Relaxed structures: Fm-3m LaSe(100) on P6/mmm NbB2(10-11)

5 cells of LaSe(100) on 7 of NbB2(10-11), with [001] along [1-10-1]; the film is strained by +3.8% and −3.6% in the plane and +0.4% along its normal. The learned potential PET-MAD placed the film on the substrate, for up to three pairs of terminations. DFT then relaxed up to 6 Å on each side of the interface, with the rest of the substrate held and the rest of the film rigid, and the same atoms of each slab alone.

The interface (84 B, 20 La, 42 Nb and 20 Se atoms), relaxed in r2SCAN+rVV10:
166
Lattice="-4.6474 -4.2684 0 7.7456 -12.8052 0 0 0 36" pbc="T T F"
B 3.1 -15.16 6.544
B 1.551 -10.892 6.544
B 4.649 -10.892 6.544
B -3.097 -6.623 6.544
B 0.002 -6.623 6.544
B 3.1 -6.623 6.544
B -1.548 -2.355 6.544
Nb 3.1 -12.683 6.935
Nb 6.198 -12.683 6.935
Nb -1.547 -8.415 6.935
Nb 1.551 -8.415 6.935
Nb 4.649 -8.415 6.935
Nb -3.096 -4.146 6.935
Nb 0.002 -4.146 6.935
B 4.648 -14.53 6.951
B 0.001 -10.262 6.951
B 3.099 -10.262 6.951
B 6.197 -10.262 6.951
B -1.548 -5.993 6.951
B 1.55 -5.993 6.951
B 0.001 -1.725 6.951
B 1.55 -13.432 8.573
B 4.648 -13.432 8.573
B 0.001 -9.164 8.573
B 3.099 -9.164 8.573
B -1.548 -4.895 8.573
B 1.55 -4.895 8.573
B 0.001 -0.627 8.573
Nb 3.099 -15.268 8.937
Nb 1.55 -10.999 8.937
Nb 4.649 -10.999 8.937
Nb -3.097 -6.731 8.937
Nb 0.001 -6.731 8.937
Nb 3.099 -6.731 8.937
Nb -1.548 -2.463 8.937
B 3.098 -12.858 9.266
B 6.197 -12.858 9.266
B -1.549 -8.59 9.266
B 1.549 -8.59 9.266
B 4.647 -8.59 9.266
B -3.098 -4.322 9.266
B 0 -4.322 9.266
B 0 -11.726 10.663
B 3.098 -11.726 10.663
B 6.196 -11.726 10.663
B -1.549 -7.458 10.663
B 1.549 -7.458 10.663
B -3.098 -3.189 10.663
B 0 -3.189 10.663
Nb 1.55 -13.581 11.012
Nb 4.648 -13.581 11.012
Nb 0.001 -9.313 11.012
Nb 3.099 -9.313 11.012
Nb -1.548 -5.045 11.012
Nb 1.55 -5.045 11.012
Nb 0.001 -0.776 11.012
B 3.098 -15.45 11.362
B 1.549 -11.181 11.362
B 4.647 -11.181 11.362
B 0 -6.913 11.362
B 3.098 -6.913 11.362
B -1.549 -2.645 11.362
B 1.549 -2.645 11.362
B 3.098 -14.325 12.753
B 1.549 -10.057 12.753
B 4.647 -10.057 12.753
B -3.098 -5.789 12.753
B 0 -5.789 12.753
B 3.098 -5.789 12.753
B -1.549 -1.52 12.753
Nb 0.001 -11.897 13.104
Nb 3.097 -11.902 13.099
Nb 6.194 -11.901 13.084
Nb -1.548 -7.635 13.094
Nb 1.545 -7.634 13.095
Nb -3.097 -3.365 13.101
Nb 0 -3.364 13.105
B 1.547 -13.762 13.456
B 4.648 -13.759 13.454
B 0 -9.492 13.457
B 3.098 -9.492 13.458
B -1.55 -5.225 13.46
B 1.547 -5.224 13.458
B 0 -0.956 13.457
B 3.097 -16.878 14.847
B 4.642 -12.613 14.849
B 1.545 -12.621 14.862
B -0.002 -8.343 14.853
B 3.095 -8.345 14.854
B -1.551 -4.085 14.864
B 1.545 -4.079 14.859
Nb 3.098 -14.458 15.169
Nb 1.549 -10.211 15.193
Nb 4.641 -10.182 15.184
Nb -3.104 -5.932 15.188
Nb -0.001 -5.91 15.185
Nb 3.101 -5.933 15.177
Nb -1.546 -1.678 15.192
B 3.085 -12.041 15.549
B 6.194 -12.025 15.511
B -1.561 -7.76 15.531
B 1.556 -7.763 15.531
B 4.649 -7.784 15.57
B -3.09 -3.507 15.552
B -0.006 -3.515 15.578
B 0.003 -10.91 17.05
Nb 3.086 -17.006 17.142
B 4.651 -15.174 17.069
Nb 4.648 -12.745 17.139
B 3.091 -10.915 17.101
B 6.193 -10.924 17.082
Nb -0.001 -8.476 17.124
B -1.552 -6.648 17.11
B 1.552 -6.645 17.1
B -0.013 -2.369 17.071
Nb 3.067 -8.468 17.224
Nb 1.579 -4.203 17.241
Nb 1.56 -12.746 17.275
Nb -1.57 -4.202 17.274
B 3.091 -14.598 17.494
B 4.651 -10.32 17.506
B -3.105 -6.042 17.528
B 0.001 -6.04 17.489
B 3.107 -6.043 17.53
B 1.543 -10.308 17.586
B -1.557 -1.76 17.616
La 4.007 -14.795 19.932
La -0.131 -10.521 19.869
La 0.315 -2.04 19.9
La 4.005 -10.695 19.991
La 0.123 -6.395 20.032
Se 1.741 -12.818 20.268
Se 2.272 -8.376 20.337
Se -1.861 -4.239 20.277
Se 2.323 -4.194 20.286
Se 6.245 -12.56 20.413
Se 3.861 -14.826 23.18
Se -0.168 -10.556 23.152
Se 4.143 -10.588 23.197
Se 0.103 -6.331 23.2
Se 0.435 -2.038 23.164
La 1.812 -12.72 23.316
La 6.183 -12.696 23.341
La 2.161 -8.431 23.337
La -1.886 -4.176 23.329
La 2.419 -4.193 23.317
La 3.843 -14.838 26.333
Se 1.828 -12.704 26.281
Se 6.166 -12.704 26.281
La -0.184 -10.57 26.333
La 4.153 -10.57 26.333
Se 2.138 -8.436 26.281
La 0.126 -6.301 26.333
Se -1.89 -4.167 26.281
Se 2.448 -4.168 26.281
La 0.435 -2.033 26.333
La 1.823 -12.702 29.183
La 6.161 -12.702 29.183
La 2.133 -8.434 29.183
La -1.894 -4.165 29.183
La 2.443 -4.165 29.183
Se 3.838 -14.835 29.493
Se -0.189 -10.567 29.493
Se 4.148 -10.567 29.493
Se 0.12 -6.298 29.493
Se 0.43 -2.03 29.493

The strained slab of Fm-3m LaSe(100) alone (20 La and 20 Se atoms), relaxed in r2SCAN+rVV10:
40
Lattice="-4.6474 -4.2684 0 7.7456 -12.8052 0 0 0 22.4" pbc="T T F"
Se 1.829 -12.698 6.484
Se 6.166 -12.698 6.484
Se 2.139 -8.43 6.484
Se -1.889 -4.161 6.484
Se 2.448 -4.161 6.484
La 3.843 -14.832 6.818
La -0.185 -10.564 6.818
La 4.153 -10.564 6.818
La 0.125 -6.295 6.818
La 0.435 -2.027 6.818
La 1.831 -12.698 9.63
La 6.169 -12.698 9.63
La 2.141 -8.43 9.63
La -1.887 -4.161 9.63
La 2.451 -4.161 9.63
Se 3.845 -14.832 9.736
Se -0.183 -10.564 9.736
Se 4.155 -10.564 9.736
Se 0.127 -6.296 9.736
Se 0.437 -2.027 9.736
La 3.849 -14.831 12.738
Se 1.834 -12.697 12.687
Se 6.171 -12.697 12.687
La -0.179 -10.563 12.738
La 4.159 -10.563 12.738
Se 2.144 -8.429 12.687
La 0.131 -6.295 12.738
Se -1.884 -4.161 12.687
Se 2.454 -4.161 12.687
La 0.441 -2.026 12.738
La 1.829 -12.695 15.589
La 6.167 -12.695 15.589
La 2.139 -8.427 15.589
La -1.889 -4.158 15.589
La 2.449 -4.158 15.589
Se 3.844 -14.828 15.898
Se -0.184 -10.56 15.898
Se 4.154 -10.56 15.898
Se 0.126 -6.292 15.898
Se 0.436 -2.023 15.898
